Relaxed crystal structures

LiC (Immm), relaxed in PBE:
{"group": "Immm", "cell": {"a": 3.629, "b": 4.83, "c": 5.369}, "sites": [["Li", "4i", 0, 0, 0.238], ["C", "4g", 0, 0.3698, 0]]}

LiB3 (P4/mbm), relaxed in PBE:
{"group": "P4/mbm", "cell": {"a": 5.978, "c": 4.159}, "sites": [["Li", "4h", 0.1839, 0.6839, 0.5], ["B", "4e", 0, 0, 0.2938], ["B", "8i", 0.1349, 0.1618, 0]]}

Li2B3C3 (P63/mcm), relaxed in PBE:
{"group": "P6_3/mcm", "cell": {"a": 4.701, "c": 7.181}, "sites": [["Li", "4d", "1/3", "2/3", 0], ["B", "6g", 0.3299, 0, 0.25], ["C", "6g", 0.6632, 0, 0.25]]}

Li3B2C6 (P6/mmm), relaxed in PBE:
{"group": "P6/mmm", "cell": {"a": 5.258, "c": 3.582}, "sites": [["Li", "3g", 0.5, 0, 0.5], ["B", "2c", "1/3", "2/3", 0], ["C", "6l", 0.1612, 0.3224, 0]]}

Li2BC3 (P6/mmm), relaxed in PBE:
{"group": "P6/mmm", "cell": {"a": 5.329, "c": 3.509}, "sites": [["Li", "3g", 0.5, 0, 0.5], ["Li", "1b", 0, 0, 0.5], ["B", "2c", "1/3", "2/3", 0], ["C", "6l", 0.1626, 0.3252, 0]]}

Li2BC3 (Fmmm), relaxed in PBE:
{"group": "Fmmm", "cell": {"a": 5.327, "b": 9.229, "c": 7.012}, "sites": [["Li", "8i", 0, 0, 0.2519], ["Li", "8f", 0.25, 0.25, 0.25], ["B", "8h", 0, 0.3333, 0], ["C", "8h", 0, 0.1626, 0], ["C", "16o", 0.2445, 0.0812, 0]]}

Li2BC5 (Cmcm), relaxed in PBE:
{"group": "Cmcm", "cell": {"a": 7.785, "b": 4.479, "c": 7.187}, "sites": [["Li", "8e", 0.3311, 0, 0], ["B", "4c", 0, 0.3242, 0.25], ["C", "4c", 0, 0.6692, 0.25], ["C", "8g", 0.1723, 0.1537, 0.25], ["C", "8g", 0.3339, 0.3264, 0.25]]}

LiBC (F-43m), relaxed in PBE:
{"group": "F-43m", "cell": {"a": 4.233}, "sites": [["B", "4a", 0, 0, 0], ["Li", "4b", 0.5, 0.5, 0.5], ["C", "4c", 0.25, 0.25, 0.25]]}

BeB2C2 (P-4m2), relaxed in PBE:
{"group": "P-4m2", "cell": {"a": 2.812, "c": 3.982}, "sites": [["B", "1a", 0, 0, 0], ["B", "1c", 0.5, 0.5, 0.5], ["Be", "1d", 0, 0, 0.5], ["C", "2g", 0, 0.5, 0.2452]]}

Li2BC5 (P2/m), relaxed in PBE:
{"group": "P2/m", "cell": {"a": 5.177, "b": 3.614, "c": 6.853, "beta": 100.8}, "sites": [["Li", "1b", 0, 0.5, 0], ["Li", "1e", 0.5, 0.5, 0], ["Li", "2n", 0.3016, 0.5, 0.3479], ["B", "2m", 0.2781, 0, 0.1109], ["C", "2m", 0.7792, 0, 0.1216], ["C", "2m", 0.051, 0, 0.2292], ["C", "2m", 0.5631, 0, 0.2293], ["C", "2m", 0.1091, 0, 0.4449], ["C", "2m", 0.6147, 0, 0.4471]]}
